Relaxed point defects in Ge2NaLi3CdTeSe6 (Cc)

Each is one defect in a periodic cell, named by the atoms that it adds and removes. Nearby atoms may have rearranged, and its site needn't be the most stable one. Unless it was free, the lattice is the bulk crystal's, which may come from another functional.

One interstitial Te atom (Cd4Ge8Li12Na4Se24Te5, charge -2), loosely relaxed in r2SCAN+rVV10:
57
Lattice="-9.382 3.5057 0.1663 1.1663 0 -11.0111 0 -14.0228 0" pbc="T T T"
Se -4.725 -11.486 -10.517
Se -4.635 -4.536 -10.399
Se -0.89 -5.465 -10.317
Se -0.814 -12.735 -10.173
Ge -4.334 -9.189 -10.197
Cd -0.628 -8.144 -10.104
Ge -4.309 -2.238 -10.143
Cd -0.343 -1.261 -9.553
Te -6.485 -8.165 -9.059
Te -6.35 -0.934 -9.074
Se -7.732 -4.295 -8.632
Se -2.699 -8.783 -8.531
Se -2.666 -1.871 -8.466
Li -5.706 1.662 -8.412
Li -5.678 -5.581 -8.251
Na -2.12 -4.634 -7.91
Na -1.928 -11.442 -7.841
Se -7.958 2.123 -7.396
Li -7.318 -2.518 -6.864
Li -7.26 -9.637 -6.609
Te -0.121 -7.977 -6.559
Se -4.101 1.164 -6.603
Se -4.07 -5.918 -6.364
Li -3.521 -1.255 -6.182
Se 0.232 -11.749 -6.07
Ge -7.616 -6.297 -6.036
Se 0.08 -4.68 -6.008
Li -3.336 -8.259 -5.864
Ge 0.513 -2.402 -5.615
Se -5.431 -2.455 -5.121
Se -5.335 -9.569 -4.911
Se -1.348 -1.206 -4.874
Ge -4.885 -11.863 -4.679
Ge -4.856 -4.674 -4.547
Se -1.43 -8.368 -4.241
Cd -0.898 -12.698 -3.994
Cd -1.12 -5.832 -3.825
Te -7.011 1.079 -3.579
Te -6.982 -5.664 -3.44
Se -3.318 -12.38 -2.962
Li -6.556 -8.352 -2.897
Se -3.193 -4.574 -2.871
Li -6.492 -1.694 -2.928
Na -3.241 -9.606 -2.572
Na -2.694 -1.851 -2.507
Se -8.605 -9.419 -1.774
Se -8.614 -2.422 -1.682
Se -4.882 -7.969 -1.064
Se -4.929 -1.06 -1.051
Li -7.747 2.349 -1.125
Se -0.711 -9.641 -1.036
Li -4.074 -5.587 -0.82
Se -0.469 -2.364 -0.704
Li -4.069 1.231 -0.573
Li -8.194 -4.505 -0.188
Ge -0.094 -11.709 -0.111
Ge -0.017 -4.604 -0.08

One interstitial Na atom (Cd4Ge8Li12Na5Se24Te4, charge +1), relaxed in r2SCAN+rVV10:
57
Lattice="-9.382 3.5057 0.1663 1.1663 0 -11.0111 0 -14.0228 0" pbc="T T T"
Se -4.747 -11.519 -10.461
Se -4.638 -4.362 -10.375
Se -0.697 -12.72 -10.288
Ge -4.275 -9.246 -10.164
Ge -4.326 -2.029 -10.199
Se -0.793 -5.811 -10.092
Cd -0.355 -8.477 -9.786
Cd -0.311 -1.239 -9.596
Te -6.389 -8.122 -9.078
Te -6.471 -1.046 -9.034
Se -2.6 -9.091 -8.471
Se -2.734 -1.442 -8.532
Li -5.808 -5.425 -8.367
Li -5.846 1.644 -8.338
Na -2.452 -4.17 -8.232
Na -2.25 -11.9 -8.06
Se -8.049 -4.676 -7.397
Se -8.034 2.4 -7.334
Na -1.237 -6.792 -7.249
Li -7.239 -9.357 -6.566
Se -4.083 -5.97 -6.616
Li -7.215 -2.37 -6.586
Se -4.307 1.038 -6.492
Se 0.021 -11.564 -6.212
Se 0.04 -4.495 -6.171
Li -3.536 -8.454 -6.146
Li -3.453 -1.279 -6.12
Ge 0.592 -9.366 -5.637
Ge 0.574 -2.252 -5.598
Se -5.273 -2.566 -4.968
Se -5.363 -9.537 -4.873
Se -1.297 -8.247 -4.775
Ge -4.786 -4.843 -4.699
Se -1.348 -1.261 -4.736
Ge -4.885 -11.819 -4.6
Cd -0.935 -12.737 -4.045
Cd -0.879 -5.671 -3.972
Te -6.933 -5.923 -3.62
Te -7.025 1.09 -3.527
Se -3.238 -12.11 -2.934
Se -3.24 -5.172 -2.946
Li -6.51 -1.638 -2.906
Li -6.398 -8.591 -2.783
Na -2.855 -9.326 -2.598
Na -2.916 -2.343 -2.579
Se -8.556 -9.456 -1.861
Se -8.645 -2.439 -1.725
Li -7.677 -4.691 -1.052
Se -4.918 -0.949 -1.132
Se -4.779 -8.019 -0.992
Li -7.879 2.269 -1.042
Se -0.433 -9.538 -0.865
Se -0.656 -2.554 -0.703
Li -4.006 -5.668 -0.576
Li -4.015 1.331 -0.622
Ge -9.334 -8.241 -0.011
Ge -0.083 -4.736 -0.037

One interstitial Li atom (Cd4Ge8Li13Na4Se24Te4, charge +1), relaxed in r2SCAN+rVV10:
57
Lattice="-9.382 3.5057 0.1663 1.1663 0 -11.0111 0 -14.0228 0" pbc="T T T"
Se -4.691 -11.487 -10.445
Se -4.635 -4.394 -10.381
Se -0.695 -12.726 -10.28
Ge -4.26 -9.199 -10.177
Ge -4.301 -2.069 -10.198
Se -0.763 -5.804 -10.06
Cd -0.343 -8.455 -9.828
Cd -0.308 -1.255 -9.619
Te -6.398 -8.104 -9.091
Te -6.44 -1.06 -9.048
Se -2.586 -8.977 -8.479
Se -2.706 -1.516 -8.53
Li -5.799 -5.403 -8.351
Li -5.823 1.624 -8.357
Na -2.371 -4.247 -8.164
Na -2.254 -11.793 -8.096
Se -8.085 -4.652 -7.41
Se -8.023 2.356 -7.359
Li -1.124 -6.975 -7.187
Li -7.245 -9.39 -6.59
Se -4.058 -5.981 -6.608
Li -7.215 -2.369 -6.599
Se -4.256 1.038 -6.525
Se 0.022 -11.572 -6.229
Li -3.556 -8.449 -6.172
Se 0.019 -4.552 -6.202
Li -3.463 -1.296 -6.132
Ge 0.594 -9.374 -5.655
Ge 0.572 -2.302 -5.631
Se -5.284 -2.574 -4.971
Se -5.365 -9.558 -4.893
Se -1.308 -8.212 -4.873
Se -1.343 -1.3 -4.761
Ge -4.785 -4.849 -4.705
Ge -4.876 -11.842 -4.633
Cd -0.933 -12.774 -4.07
Cd -0.894 -5.664 -3.979
Te -6.943 -5.936 -3.631
Te -7.014 1.053 -3.565
Se -3.231 -12.113 -2.958
Se -3.244 -5.163 -2.94
Li -6.498 -1.665 -2.891
Li -6.407 -8.608 -2.802
Na -2.856 -9.314 -2.668
Na -2.883 -2.342 -2.566
Se -8.561 -9.487 -1.873
Se -8.652 -2.459 -1.737
Li -7.678 -4.709 -1.055
Se -4.902 -0.969 -1.126
Se -4.771 -8.006 -1.028
Li -7.819 2.252 -1.044
Se -0.445 -9.556 -0.896
Se -0.61 -2.559 -0.716
Li -3.977 -5.675 -0.555
Li -3.997 1.322 -0.64
Ge -9.341 -8.257 -0.032
Ge -0.063 -4.746 -0.041

One interstitial Cd atom (Cd5Ge8Li12Na4Se24Te4, charge +2), loosely relaxed in r2SCAN+rVV10:
57
Lattice="-9.382 3.5057 0.1663 1.1663 0 -11.0111 0 -14.0228 0" pbc="T T T"
Se -4.723 -11.637 -10.483
Se -4.766 -4.678 -10.401
Se -0.788 -12.775 -10.153
Ge -4.31 -9.366 -10.15
Se -0.71 -5.791 -10.086
Ge -4.356 -2.348 -10.126
Cd -0.33 -8.47 -9.498
Cd -0.252 -1.233 -9.447
Te -6.423 -8.244 -9.091
Te -6.438 -1.211 -9.068
Se -2.722 -8.851 -8.474
Se -2.632 -2.102 -8.544
Li -5.667 1.427 -8.392
Li -5.788 -5.634 -8.196
Na -2.152 -11.615 -7.908
Na -2.255 -4.816 -7.875
Se -7.8 2.175 -7.409
Se -7.965 -4.693 -7.329
Li -7.176 -9.526 -6.566
Li -7.278 -2.411 -6.56
Se -4.142 0.943 -6.539
Se -4.207 -6.023 -6.303
Li -3.539 -1.467 -6.32
Se 0.158 -11.547 -6.165
Se 0.028 -4.621 -6.168
Li -3.461 -8.426 -6.092
Ge -8.764 1.112 -5.53
Ge -8.773 -5.813 -5.42
Se -1.268 -1.122 -5.225
Se -5.243 -9.681 -4.899
Se -5.36 -2.47 -4.937
Se -1.339 -8.339 -4.726
Ge -4.865 -11.983 -4.646
Ge -4.928 -4.732 -4.545
Cd -0.904 -12.745 -4.089
Cd -0.996 -5.794 -4.034
Te -7.053 1.073 -3.547
Te -7.012 -5.863 -3.445
Na -2.94 -1.687 -3.125
Li -6.576 -8.64 -2.998
Se -3.273 -12.485 -2.949
Se -3.176 -4.708 -2.868
Li -6.525 -1.605 -2.853
Na -2.769 -9.715 -2.647
Se -8.663 -9.466 -1.815
Se -8.663 -2.463 -1.797
Se -4.834 -8.429 -1.188
Li -7.869 2.302 -1.057
Li -7.905 -4.735 -0.994
Se -4.807 -1.276 -1.037
Se -0.61 -9.572 -0.689
Cd -3.985 -6.067 -0.699
Se -0.663 -2.527 -0.698
Li -4.02 1.13 -0.576
Li -3.146 -3.202 -0.513
Ge -0.065 -11.789 -0.104
Ge -0.021 -4.734 -0.129

One interstitial Cd atom (Cd5Ge8Li12Na4Se24Te4, charge +1, atomic moments summing to 0.6 μB), loosely relaxed in r2SCAN+rVV10:
57
Lattice="-9.382 3.5057 0.1663 1.1663 0 -11.0111 0 -14.0228 0" pbc="T T T"
Se -4.807 -11.684 -10.485
Se -4.818 -4.667 -10.401
Ge -4.343 -9.421 -10.156
Se -0.757 -5.742 -10.155
Se -0.799 -12.719 -10.145
Ge -4.336 -2.345 -10.049
Cd -0.204 -1.211 -9.562
Cd -0.38 -8.344 -9.526
Te -6.42 -8.231 -9.095
Te -6.318 -1.289 -8.854
Se -2.504 -2.195 -8.568
Se -2.74 -8.944 -8.484
Li -5.672 1.357 -8.347
Li -5.811 -5.601 -8.222
Na -2.1 -11.641 -7.858
Na -2.229 -4.911 -7.893
Se -7.813 2.208 -7.425
Se -7.991 -4.703 -7.336
Li -7.153 -9.518 -6.582
Li -7.249 -2.458 -6.486
Se -4.106 0.999 -6.494
Li -3.538 -1.447 -6.406
Se -4.241 -6.029 -6.338
Se 0.05 -4.611 -6.205
Se 0.178 -11.591 -6.124
Li -3.499 -8.427 -6.147
Ge -8.768 1.127 -5.553
Ge -8.784 -5.836 -5.43
Se -1.289 -1.16 -5.176
Se -5.251 -9.646 -4.888
Se -5.292 -2.476 -4.918
Se -1.368 -8.353 -4.799
Ge -4.865 -11.946 -4.609
Ge -4.907 -4.747 -4.544
Cd -0.942 -12.781 -4.059
Cd -0.974 -5.809 -4.074
Te -7.061 1.082 -3.558
Te -7.013 -5.866 -3.463
Li -6.582 -8.61 -3.006
Na -2.888 -1.815 -3.027
Se -3.284 -12.418 -2.897
Se -3.191 -4.819 -2.865
Li -6.486 -1.61 -2.852
Na -2.729 -9.645 -2.65
Se -8.632 -2.459 -1.934
Se -8.657 -9.396 -1.812
Se -4.854 -8.474 -1.184
Li -7.909 -4.661 -1.054
Li -7.958 2.328 -1.079
Se -4.81 -1.3 -0.993
Se -0.772 -2.38 -0.86
Se -0.592 -9.514 -0.674
Cd -4.069 -6.09 -0.645
Li -4.056 1.103 -0.545
Li -3.111 -3.252 -0.347
Ge -0.075 -11.736 -0.096
Ge -9.324 -1.136 -0.025

One interstitial Ge atom (Cd4Ge9Li12Na4Se24Te4, charge +4), loosely relaxed in r2SCAN+rVV10:
57
Lattice="-9.382 3.5057 0.1663 1.1663 0 -11.0111 0 -14.0228 0" pbc="T T T"
Se -4.646 -11.763 -10.519
Se -0.682 -5.954 -10.189
Se -4.592 -4.327 -10.249
Ge -4.22 -2 -10.215
Se -0.393 -12.706 -10.055
Ge -4.065 -9.616 -10.044
Cd -0.237 -8.528 -9.818
Te -5.979 -7.806 -9.735
Cd -0.242 -1.347 -9.609
Te -6.427 -1.117 -9.021
Se -2.42 -9.268 -8.477
Se -2.642 -1.545 -8.506
Na -2.069 -4.38 -8.272
Li -5.888 1.56 -8.273
Na -2.39 -12.156 -8.124
Li -5.341 -3.857 -7.825
Se -7.897 -4.958 -7.481
Se -8.045 2.431 -7.302
Ge -6.426 -7.004 -6.808
Se -4.159 -5.935 -6.715
Li -7.498 -2.414 -6.563
Se -4.364 0.955 -6.417
Se -0.18 -11.56 -6.275
Li -3.414 -8.454 -6.282
Se -0.076 -4.485 -6.184
Li -3.395 -1.321 -6.103
Li -7.532 -9.586 -5.952
Ge 0.301 -9.337 -5.713
Ge 0.554 -2.285 -5.609
Se -5.356 -2.652 -5.132
Se -5.259 -9.521 -4.858
Se -1.354 -8.011 -4.911
Ge -4.818 -4.861 -4.683
Se -1.38 -1.355 -4.675
Ge -4.889 -11.853 -4.551
Cd -1.165 -12.811 -4.148
Te -6.95 -6.3 -4.033
Cd -0.843 -5.509 -3.919
Te -7.059 1.143 -3.508
Se -3.329 -5.389 -2.956
Li -6.431 -1.535 -2.963
Se -3.247 -11.938 -2.86
Na -2.832 -9.137 -2.785
Li -6.426 -8.943 -2.709
Na -2.87 -2.492 -2.507
Se -8.687 -9.627 -2.014
Se -8.52 -2.455 -1.814
Se -4.824 -0.938 -1.156
Se -0.448 -9.529 -1.034
Li -7.907 2.197 -1.011
Li -7.722 -4.612 -0.792
Se -5.313 -7.817 -0.679
Se -0.612 -2.656 -0.706
Ge -0.013 -11.767 -0.458
Li -3.947 -5.513 -0.497
Li -3.668 1.171 -0.542
Ge -9.371 -1.329 0.083

One interstitial Ge atom (Cd4Ge9Li12Na4Se24Te4, charge +2), relaxed in r2SCAN+rVV10:
57
Lattice="-9.382 3.5057 0.1663 1.1663 0 -11.0111 0 -14.0228 0" pbc="T T T"
Se -4.632 -11.373 -10.355
Se -4.666 -4.467 -10.399
Se -0.66 -5.763 -10.323
Ge -4.294 -9.043 -10.188
Cd -0.594 -1.397 -10.229
Se -0.729 -12.772 -10.054
Ge -4.273 -2.185 -10.12
Cd -0.273 -8.319 -9.631
Te -6.403 -1.066 -9.089
Te -6.433 -8.05 -9.027
Se -2.679 -8.501 -8.537
Se -2.494 -2.138 -8.451
Li -5.824 1.653 -8.383
Li -5.844 -5.351 -8.323
Na -2.4 -11.246 -8.117
Na -2.226 -5.029 -8.086
Se -8.234 2.332 -7.449
Se -8.039 -4.627 -7.337
Ge -1.256 0.016 -7.25
Li -7.238 -9.403 -6.612
Se -4.114 0.953 -6.617
Se -4.309 -6.018 -6.508
Li -7.225 -2.375 -6.547
Se 0 -11.548 -6.206
Se 0.009 -4.597 -6.202
Li -3.633 -1.56 -6.18
Li -3.416 -8.312 -6.128
Ge 0.591 -9.292 -5.602
Ge -8.777 1.088 -5.48
Se -5.26 -9.628 -5.026
Se -1.302 -1.164 -4.897
Se -5.375 -2.608 -4.82
Ge -4.797 -11.892 -4.703
Se -1.334 -8.333 -4.712
Ge -4.879 -4.901 -4.59
Cd -0.88 -5.807 -4.008
Cd -0.88 -12.546 -3.938
Te -6.948 1.07 -3.618
Te -7.015 -6.019 -3.529
Se -3.267 -12.244 -2.942
Li -6.484 -8.739 -2.916
Se -3.208 -5.172 -2.946
Na -2.935 -2.381 -2.736
Li -6.307 -1.561 -2.725
Na -2.927 -9.386 -2.554
Se -8.459 -2.489 -1.864
Se -8.648 -9.518 -1.746
Se -4.93 -7.964 -1.135
Li -7.792 -4.786 -1.029
Se -0.421 -2.602 -1.033
Li -7.66 2.284 -1.016
Se -4.632 -0.995 -0.922
Se -0.6 -9.592 -0.75
Li -3.988 -5.693 -0.634
Li -3.976 1.416 -0.522
Ge 0 -11.753 -0.065
Ge -9.322 -1.275 -0.058

One interstitial Ge atom (Cd4Ge9Li12Na4Se24Te4, charge +3, atomic moments summing to 0.6 μB), loosely relaxed in r2SCAN+rVV10:
57
Lattice="-9.382 3.5057 0.1663 1.1663 0 -11.0111 0 -14.0228 0" pbc="T T T"
Se -4.714 -11.622 -10.391
Se -4.605 -4.41 -10.277
Ge -4.065 -9.416 -10.193
Se -0.634 -5.84 -10.178
Ge -4.173 -2.085 -10.234
Se -0.513 -12.736 -10.122
Cd -0.31 -8.425 -9.779
Te -6.03 -7.702 -9.651
Cd -0.224 -1.348 -9.622
Te -6.359 -1.134 -9.051
Se -2.504 -9.082 -8.492
Se -2.6 -1.664 -8.512
Li -5.868 1.561 -8.254
Na -2.167 -4.51 -8.217
Na -2.388 -11.925 -8.133
Li -5.414 -3.944 -7.839
Se -7.917 -5.029 -7.403
Se -8.037 2.389 -7.297
Ge -6.533 -7.159 -7.062
Se -4.328 -6.055 -6.654
Li -7.512 -2.402 -6.616
Se -4.298 0.913 -6.459
Li -3.412 -8.486 -6.253
Se -0.226 -11.526 -6.156
Se -0.111 -4.51 -6.174
Li -3.373 -1.385 -6.114
Li -7.633 -9.584 -5.969
Ge 0.535 -2.315 -5.605
Ge 0.398 -9.346 -5.529
Se -5.373 -2.687 -5.222
Se -5.319 -9.558 -5.01
Se -1.372 -8.04 -4.897
Se -1.371 -1.333 -4.667
Ge -4.911 -11.871 -4.631
Ge -4.948 -4.907 -4.636
Cd -1.11 -12.818 -3.994
Cd -0.879 -5.567 -3.906
Te -7.051 -6.026 -3.574
Te -7.048 1.115 -3.532
Se -3.344 -5.269 -2.967
Li -6.39 -1.575 -3.011
Se -3.326 -12.01 -2.887
Li -6.365 -8.739 -2.846
Na -2.767 -9.233 -2.736
Na -2.767 -2.497 -2.459
Se -8.59 -9.491 -1.933
Se -8.502 -2.444 -1.828
Se -4.775 -1.001 -1.171
Se -4.756 -8.116 -1.053
Li -7.67 -4.694 -0.968
Li -7.806 2.298 -1.03
Se -0.492 -9.487 -0.933
Se -0.485 -2.592 -0.717
Li -3.975 -5.745 -0.51
Li -3.88 1.259 -0.532
Ge -0.011 -11.705 -0.33
Ge -9.305 -1.287 0.063

One interstitial Ge atom (Cd4Ge9Li12Na4Se24Te4, charge +1, atomic moments summing to 0.6 μB), relaxed in r2SCAN+rVV10:
57
Lattice="-9.382 3.5057 0.1663 1.1663 0 -11.0111 0 -14.0228 0" pbc="T T T"
Se -4.669 -4.481 -10.373
Se -4.655 -11.394 -10.316
Se -0.67 -5.737 -10.319
Se -0.808 -12.699 -10.19
Ge -4.304 -9.069 -10.164
Cd -0.493 -1.33 -10.213
Ge -4.262 -2.195 -10.108
Cd -0.286 -8.289 -9.6
Te -6.454 -8.051 -9.056
Te -6.4 -1.051 -9.089
Se -2.685 -8.563 -8.506
Se -2.485 -2.166 -8.458
Li -5.839 -5.392 -8.319
Li -5.858 1.678 -8.327
Na -2.429 -11.34 -8.081
Na -2.166 -5.032 -8.016
Se -8.306 2.369 -7.695
Se -8.011 -4.623 -7.338
Ge -1.226 -0.073 -7.278
Li -7.282 -9.466 -6.716
Se -4.296 -6.043 -6.504
Li -7.26 -2.357 -6.528
Se -4.216 0.937 -6.544
Se 0.007 -11.531 -6.258
Se 0.022 -4.582 -6.169
Li -3.479 -8.37 -6.101
Li -3.602 -1.525 -6.147
Ge 0.587 -9.303 -5.619
Ge -8.607 1.128 -5.463
Se -5.365 -9.676 -5.042
Se -1.286 -1.157 -4.928
Se -5.365 -2.617 -4.834
Se -1.342 -8.327 -4.748
Ge -4.849 -11.926 -4.599
Ge -4.879 -4.909 -4.598
Cd -0.883 -12.607 -4.011
Cd -0.878 -5.794 -4.035
Te -7.02 -6.011 -3.532
Te -6.841 1.025 -3.317
Se -3.189 -12.093 -2.926
Li -6.461 -8.73 -2.925
Se -3.217 -5.187 -2.944
Na -2.904 -2.379 -2.78
Li -6.296 -1.619 -2.708
Na -2.865 -9.29 -2.528
Se -8.48 -2.507 -1.863
Se -8.633 -9.468 -1.779
Se -4.925 -7.979 -1.107
Se -0.434 -2.607 -1.069
Li -7.755 -4.77 -1.024
Li -7.689 2.344 -0.984
Se -4.614 -1.052 -0.927
Se -0.56 -9.514 -0.733
Li -4.003 -5.692 -0.628
Li -4.072 1.404 -0.63
Ge -0.035 -11.717 -0.107
Ge -9.318 -1.263 -0.064

Se in place of one Na atom (Cd4Ge8Li12Na3Se25Te4, charge +1), loosely relaxed in r2SCAN+rVV10:
56
Lattice="-9.382 3.5057 0.1663 1.1663 0 -11.0111 0 -14.0228 0" pbc="T T T"
Se -4.788 -4.63 -10.659
Se -4.706 -11.518 -10.497
Ge -4.365 -2.383 -10.319
Se -0.783 -12.841 -10.234
Ge -4.27 -9.23 -10.215
Se -0.729 -5.551 -10.079
Cd -0.42 -8.139 -9.61
Cd -0.327 -1.389 -9.644
Te -6.429 -8.213 -9.076
Te -6.363 -1.173 -9.145
Li -5.943 -5.506 -8.616
Se -2.696 -8.873 -8.49
Se -2.737 -2.075 -8.52
Li -5.829 1.555 -8.432
Na -2.229 -11.616 -8.092
Se -7.999 -4.65 -7.414
Se -8.023 2.316 -7.402
Se -2.375 -4.263 -7.173
Li -7.107 -2.427 -6.702
Li -7.243 -9.429 -6.596
Se -4.258 -5.72 -6.628
Se -4.216 1.036 -6.623
Se 0.049 -11.554 -6.266
Li -3.417 -8.26 -6.205
Se 0.182 -4.563 -6.153
Li -3.425 -1.315 -6.151
Ge 0.574 -9.328 -5.714
Ge -8.778 1.24 -5.456
Se -5.272 -9.5 -4.987
Se -5.328 -2.417 -4.903
Se -1.322 -8.307 -4.791
Se -1.313 -1.254 -4.784
Ge -4.81 -11.799 -4.742
Ge -4.926 -4.681 -4.57
Cd -0.907 -12.706 -4.098
Cd -0.905 -5.789 -4.042
Te -6.996 -5.958 -3.638
Te -6.959 1.203 -3.587
Se -3.251 -12.199 -3.01
Se -3.241 -5.142 -2.993
Li -6.396 -8.648 -2.86
Li -6.438 -1.479 -2.82
Na -2.837 -9.417 -2.593
Na -2.752 -2.368 -2.583
Se -8.582 -2.4 -1.86
Se -8.62 -9.333 -1.843
Li -7.938 -4.742 -1.195
Se -4.796 -8.048 -1.078
Li -7.807 2.415 -1.091
Se -4.734 -1.102 -1.041
Se -0.473 -2.503 -0.776
Se -0.636 -9.517 -0.665
Li -4.024 1.3 -0.657
Li -3.909 -5.748 -0.573
Ge -0.023 -4.734 -0.153
Ge -0.072 -11.735 -0.097

Se in place of one Na atom (Cd4Ge8Li12Na3Se25Te4, charge +3), relaxed in r2SCAN+rVV10:
56
Lattice="-9.382 3.5057 0.1663 1.1663 0 -11.0111 0 -14.0228 0" pbc="T T T"
Se -4.625 -11.395 -10.535
Se -4.743 -4.746 -10.427
Ge -4.259 -9.093 -10.277
Se -0.825 -12.744 -10.223
Se -0.698 -5.661 -10.182
Ge -4.387 -2.495 -10.141
Cd -0.233 -1.227 -9.729
Cd -0.348 -8.325 -9.612
Te -6.452 -8.215 -9.113
Te -6.332 -1.139 -9.002
Se -2.731 -8.582 -8.53
Li -5.762 1.636 -8.527
Li -5.899 -5.578 -8.349
Se -2.563 -2.36 -8.338
Na -2.277 -11.366 -8.124
Se -2.092 -4.688 -7.807
Se -7.969 2.342 -7.474
Se -8.011 -4.623 -7.397
Li -7.338 -2.369 -6.689
Se -4.153 1.047 -6.749
Li -7.257 -9.39 -6.574
Se -4.115 -5.701 -6.468
Se 0.035 -11.475 -6.292
Se -0.208 -4.498 -6.193
Li -3.464 -8.367 -6.144
Li -3.583 -1.279 -6.099
Ge 0.591 -9.281 -5.672
Ge 0.482 -2.134 -5.75
Se -5.305 -9.636 -4.952
Se -5.524 -2.325 -4.911
Se -1.38 -1.108 -4.911
Ge -4.868 -11.942 -4.823
Se -1.354 -8.344 -4.732
Ge -4.865 -4.514 -4.528
Cd -0.945 -12.568 -4.137
Cd -1.128 -5.907 -3.809
Te -7.078 1.008 -3.757
Te -6.887 -5.942 -3.672
Se -3.359 -12.464 -3.063
Li -6.452 -8.7 -2.87
Se -3.196 -4.638 -2.883
Li -6.417 -1.593 -2.659
Na -2.967 -9.637 -2.599
Na -2.597 -1.845 -2.494
Se -8.692 -9.391 -1.877
Se -8.618 -2.468 -1.782
Se -4.791 -7.977 -1.18
Li -7.696 2.4 -1.158
Li -7.839 -4.829 -1.095
Se -0.64 -9.532 -0.769
Se -0.364 -2.491 -0.764
Se -4.744 -1.157 -0.808
Li -3.944 -5.68 -0.701
Li -4.048 1.313 -0.649
Ge -0.075 -11.735 -0.141
Ge -9.306 -1.19 0.074

Se in place of one Na atom (Cd4Ge8Li12Na3Se25Te4, charge -1), loosely relaxed in r2SCAN+rVV10:
56
Lattice="-9.382 3.5057 0.1663 1.1663 0 -11.0111 0 -14.0228 0" pbc="T T T"
Se -4.722 -11.505 -10.419
Ge -4.271 -2.173 -10.445
Se -0.685 -12.795 -10.199
Ge -4.267 -9.212 -10.152
Se -0.764 -5.496 -9.986
Cd -0.226 -1.372 -9.631
Cd -0.366 -8.071 -9.487
Te -6.381 -1.207 -9.188
Te -6.336 -7.97 -9.089
Se -2.667 -1.811 -8.717
Li -5.421 -5.033 -8.517
Se -2.643 -8.966 -8.448
Li -5.77 1.434 -8.336
Na -2.245 -11.76 -8.036
Se -3.326 -4.091 -7.497
Se -7.876 -4.696 -7.384
Se -7.919 2.372 -7.4
Li -7.17 -9.342 -6.677
Li -7.112 -2.412 -6.571
Se -4.181 0.839 -6.497
Se 0.18 -4.51 -6.369
Se -4.433 -6.11 -6.347
Se 0.076 -11.575 -6.237
Li -3.517 -1.821 -6.225
Li -3.363 -8.383 -6.149
Ge -8.738 -5.844 -5.512
Ge -8.752 1.182 -5.525
Se -5.256 -9.587 -4.996
Se -1.33 -1.303 -4.898
Se -1.25 -8.269 -4.82
Ge -4.815 -11.887 -4.691
Se -5.391 -2.591 -4.72
Ge -4.972 -4.875 -4.436
Cd -1 -5.627 -4.343
Cd -0.912 -12.813 -4.102
Te -6.997 1.173 -3.555
Te -7.102 -6.025 -3.45
Se -3.186 -12.07 -2.979
Li -6.377 -8.693 -2.856
Se -3.188 -5.193 -2.922
Li -6.585 -1.539 -2.789
Na -2.869 -2.344 -2.651
Na -2.788 -9.277 -2.625
Se -8.8 -2.355 -1.945
Se -8.616 -9.341 -1.818
Li -8.052 -4.606 -1.211
Se -4.817 -0.847 -1.214
Li -7.803 2.394 -1.056
Se -4.782 -8.06 -1.041
Se -0.515 -2.486 -0.819
Se -0.666 -9.449 -0.619
Li -3.945 1.411 -0.612
Li -3.91 -5.733 -0.509
Ge -0.081 -4.72 -0.164
Ge -0.011 -11.656 -0.082
Se -5.934 -4.398 0.075

Se in place of one Na atom (Cd4Ge8Li12Na3Se25Te4, charge +2, atomic moments summing to 0.7 μB), loosely relaxed in r2SCAN+rVV10:
56
Lattice="-9.382 3.5057 0.1663 1.1663 0 -11.0111 0 -14.0228 0" pbc="T T T"
Se -4.898 -4.681 -10.642
Se -4.642 -11.441 -10.454
Se -0.828 -12.808 -10.181
Ge -4.297 -9.134 -10.218
Se -0.747 -5.652 -10.232
Ge -4.432 -2.461 -10.237
Cd -0.379 -8.278 -9.596
Cd -0.283 -1.309 -9.588
Te -6.48 -8.207 -9.076
Te -6.361 -1.151 -9.041
Se -2.737 -8.64 -8.493
Li -5.992 -5.528 -8.535
Se -2.661 -2.501 -8.428
Li -5.801 1.613 -8.429
Na -2.259 -11.424 -8.092
Se -2.376 -4.838 -8.01
Se -8.027 -4.579 -7.403
Se -7.988 2.354 -7.379
Se -4.157 1.051 -6.674
Se -4.278 -5.705 -6.597
Li -7.19 -2.367 -6.613
Li -7.239 -9.393 -6.541
Se 0.043 -11.493 -6.276
Se 0.096 -4.521 -6.17
Li -3.418 -8.226 -6.123
Li -3.437 -1.294 -6.137
Ge 0.575 -9.275 -5.699
Ge 0.577 -2.25 -5.642
Se -5.243 -9.558 -4.964
Se -5.367 -2.296 -4.859
Ge -4.807 -11.864 -4.754
Se -1.319 -1.22 -4.805
Se -1.299 -8.266 -4.718
Ge -4.847 -4.532 -4.568
Cd -0.908 -12.669 -4.13
Cd -0.939 -5.727 -4.034
Te -6.894 -5.925 -3.721
Te -6.98 1.166 -3.612
Se -3.27 -12.317 -3.014
Se -3.199 -4.919 -2.952
Li -6.442 -8.682 -2.877
Li -6.403 -1.461 -2.688
Na -2.912 -9.499 -2.626
Na -2.698 -2.14 -2.513
Se -8.662 -9.376 -1.837
Se -8.602 -2.379 -1.823
Li -7.994 -4.768 -1.26
Se -4.831 -8.027 -1.124
Li -7.742 2.423 -1.056
Se -4.718 -1.112 -0.847
Se -0.682 -9.563 -0.707
Li -4.023 -5.712 -0.679
Se -0.435 -2.452 -0.702
Li -4.024 1.348 -0.639
Ge -0.099 -11.766 -0.098
Ge -9.341 -1.164 0.049
